Relaxed surfaces of Bi2CuO4 (P4/ncc)

Miller indices refer to the conventional cell with roughly a = 8.5 Å, c = 5.9 Å. A slab's termination, or an adsorbate's site, needn't be the most stable one. Unless it was free, the lattice is the bulk crystal's, which may come from another functional.

A (112) slab (32 Bi, 16 Cu and 64 O atoms), relaxed in r2SCAN:
112
Lattice="12.0162 0 0 0 13.3641 0 0 0 28.2821" pbc="T T F"
O 11.236 12.44 7.449
Bi 0.931 0.176 7.723
O 1.759 11.588 7.725
Cu 12.013 10.751 8.021
Bi 9.137 11.877 8.531
O 10.296 10.106 8.559
O 0.853 9.326 8.979
O 6.882 13.246 9.108
Bi 2.928 10.516 9.207
O 4.175 12.296 9.47
O 0.791 0.264 9.765
Cu 6.016 11.71 9.829
O 5.13 7.067 10.029
Bi 11.237 8.662 10.102
O 7.823 10.952 10.084
Bi 6.741 8.395 10.212
O 10.116 12.546 10.334
Bi 7.275 1.442 10.357
O 7.681 6.247 10.47
O 5.248 10.062 10.546
Cu 0.019 12.052 10.544
Cu 5.941 5.411 10.634
O 1.922 11.509 10.858
Bi 3.075 0.088 10.953
O 4.195 4.754 11.071
Bi 3.142 6.554 11.076
O 5.483 1.246 11.437
O 11.408 10.398 11.431
O 6.721 3.902 11.564
O 0.67 7.926 11.664
Bi 8.795 5.176 11.859
Bi 8.961 11.591 11.918
O 7.816 0.1 11.996
O 10.191 6.878 12.104
O 6.565 8.432 12.379
Cu 5.953 13.002 12.417
Cu 11.996 6.323 12.492
O 4.12 12.485 12.605
O 11.227 1.724 12.673
O 1.784 5.654 12.706
Bi 5.073 3.288 12.756
Bi 4.987 9.939 12.773
Bi 0.815 3.025 12.871
O 4.092 7.258 12.885
Bi 1.011 9.755 12.859
O 1.745 0.704 13.071
O 6.56 11.345 13.144
Cu 11.939 0.034 13.209
Cu 5.974 6.723 13.164
O 11.296 4.645 13.282
O 7.869 6.24 13.477
O 10.11 12.876 13.582
Bi 9.153 8.043 13.734
Bi 9.168 1.453 13.752
O 5.407 5.124 14.05
O 0.571 11.813 14.076
O 6.609 2.554 14.231
O 11.444 9.23 14.206
Bi 2.848 6.225 14.53
Bi 2.863 13 14.548
O 1.905 8.166 14.7
O 4.146 1.439 14.803
O 0.719 3.033 15.001
Cu 6.042 0.955 15.117
Cu 0.077 7.644 15.072
O 5.456 9.698 15.137
O 10.271 6.974 15.211
O 7.924 0.42 15.397
Bi 11.201 4.654 15.412
Bi 11.005 11.287 15.423
Bi 6.943 4.391 15.525
Bi 7.029 11.104 15.509
O 10.232 2.024 15.576
O 0.789 5.954 15.609
O 7.896 8.558 15.676
Cu 0.02 1.355 15.79
Cu 6.063 8.04 15.864
O 5.45 12.611 15.902
O 1.826 0.801 16.178
O 4.2 7.578 16.285
Bi 3.221 2.502 16.422
Bi 3.055 9.451 16.364
O 11.346 13.116 16.618
O 5.297 3.778 16.718
O 6.534 6.433 16.844
O 0.608 10.644 16.851
Bi 8.873 1.123 17.206
O 7.821 2.924 17.211
Bi 8.94 7.591 17.328
O 10.094 9.533 17.423
Cu 6.075 2.268 17.647
Cu 11.997 8.99 17.737
O 6.767 10.981 17.735
O 4.335 1.433 17.811
Bi 4.741 6.237 17.924
O 1.9 8.496 17.948
Bi 5.274 12.648 18.069
O 4.193 10.091 18.197
Bi 0.779 12.38 18.181
O 6.885 0.612 18.252
O 11.226 7.413 18.515
Cu 5.999 9.333 18.452
O 7.841 8.747 18.811
Bi 9.088 10.526 19.075
O 5.134 7.797 19.173
O 11.163 11.716 19.304
O 1.72 10.935 19.722
Bi 2.88 9.164 19.75
Cu 0.003 10.29 20.26
Bi 11.085 7.501 20.557
O 10.258 9.452 20.556
O 0.78 8.601 20.832

A (102) slab (32 Bi, 16 Cu and 64 O atoms), relaxed in r2SCAN:
112
Lattice="8.4967 0 0 0 17.9719 0 0 0 27.026" pbc="T T F"
O 2.668 17.841 7.345
Bi 0.574 0.796 7.702
O 5.669 4.345 7.733
Cu 2.071 16.05 7.737
O 0.256 16.68 7.702
O 8.211 3.248 8.147
O 3.887 15.518 8.12
Bi 4.628 17.759 8.072
Cu 6.367 2.684 8.293
O 4.587 1.942 8.503
O 1.436 14.397 8.527
O 7.089 0.911 8.807
Bi 5.442 5.824 9.027
Bi 8.007 15.002 9.057
Bi 3.529 13.96 9.448
Bi 0.551 4.232 9.712
O 1.167 0.709 9.842
O 2.722 9.789 10.126
O 3.825 17.866 10.138
O 7.22 5.263 10.233
Bi 3.614 2.085 10.404
O 0.252 8.766 10.39
O 5.524 14.385 10.416
Cu 2.087 17.005 10.367
Cu 2.022 8.017 10.508
Bi 0.674 10.802 10.499
O 4.642 4.585 10.578
O 8.099 13.483 10.743
O 0.324 16.195 10.721
Bi 7.729 0.701 10.886
O 3.806 7.406 10.91
Cu 6.3 3.707 11.025
Bi 4.631 9.736 10.957
Cu 6.336 12.741 11.031
O 3 15.391 11.016
O 1.225 6.378 11.139
O 8.072 2.898 11.151
O 4.577 11.937 11.213
O 5.469 2.068 11.489
O 7.141 11.042 11.522
Bi 7.897 7.141 11.893
Bi 5.002 15.956 11.866
Bi 3.513 5.858 12.306
Bi 0.594 14.615 12.34
O 1.182 10.695 12.611
O 2.987 1.682 12.829
O 3.842 9.923 12.947
O 0.406 0.884 13.076
O 7.231 15.314 13.109
O 5.474 6.28 13.163
Cu 2.111 9.042 13.206
Bi 3.619 12.129 13.224
Cu 2.128 0.023 13.264
Bi 0.818 2.96 13.42
O 4.642 14.501 13.384
O 8.098 5.514 13.473
O 0.398 8.233 13.551
Bi 7.678 10.786 13.605
O 3.854 17.218 13.641
Bi 4.876 1.618 13.801
Cu 6.385 4.704 13.819
Cu 6.367 13.724 13.761
O 3.021 7.466 13.862
O 8.09 12.863 13.949
O 1.264 16.404 13.916
O 4.654 3.824 14.078
O 5.509 12.065 14.196
O 7.313 3.052 14.414
Bi 4.983 7.889 14.719
Bi 7.902 17.104 14.685
Bi 0.599 6.605 15.132
Bi 3.494 15.763 15.159
O 1.355 2.705 15.503
O 3.027 11.679 15.537
O 3.919 1.81 15.812
O 7.27 7.368 15.886
O 0.423 10.85 15.873
Cu 2.159 1.006 15.994
Cu 2.195 10.04 16
O 5.495 16.327 16.009
Bi 3.865 4.011 16.068
O 4.69 6.341 16.115
Bi 0.767 13.046 16.139
O 0.396 0.264 16.282
O 8.171 15.524 16.304
O 3.854 9.162 16.447
Bi 7.822 2.945 16.525
Cu 6.474 5.73 16.517
O 8.243 4.982 16.636
Bi 4.882 11.661 16.62
O 2.971 17.333 16.609
Cu 6.409 14.714 16.658
O 1.275 8.484 16.792
O 5.774 3.958 16.899
O 4.671 13.852 16.887
O 7.329 13.038 17.183
Bi 7.945 9.515 17.313
Bi 4.966 17.759 17.577
Bi 3.053 7.923 17.998
Bi 0.488 16.717 17.968
O 1.407 12.837 18.217
O 3.909 11.805 18.522
O 7.06 17.322 18.498
Cu 2.129 11.063 18.732
O 0.284 10.5 18.877
O 4.608 16.201 18.905
Bi 3.869 13.96 18.953
O 2.825 9.402 19.292
Bi 7.923 12.951 19.323
O 8.24 15.039 19.323
Cu 6.425 15.669 19.288
O 5.829 13.878 19.68
